Relaxed point defects in LaIr2B2C (I4/mmm)

Each is one defect in a periodic cell, named by the atoms that it adds and removes. Nearby atoms may have rearranged, and its site needn't be the most stable one. Unless it was free, the lattice is the bulk crystal's, which may come from another functional.

One interstitial H atom (B4C2HIr4La2), relaxed in r2SCAN with the lattice free:
13
Lattice="3.9561 3.8606 0 3.9624 -3.8669 0 -1.9812 1.9335 -5.2234" pbc="T T T"
B 3.899 -0.064 -3.755
B 3.906 3.787 -3.665
Ir 1.931 -0.053 -2.674
Ir -0.05 1.881 -2.654
Ir 3.894 1.873 -2.68
Ir 1.912 3.807 -2.647
B 5.887 1.854 -1.662
B 1.918 1.869 -1.572
C 1.887 -1.792 -0.052
H 1.899 -0.696 -0.052
La 4.03 0.014 -0.052
La 7.732 0.07 -0.052
C 1.956 1.844 -0.052
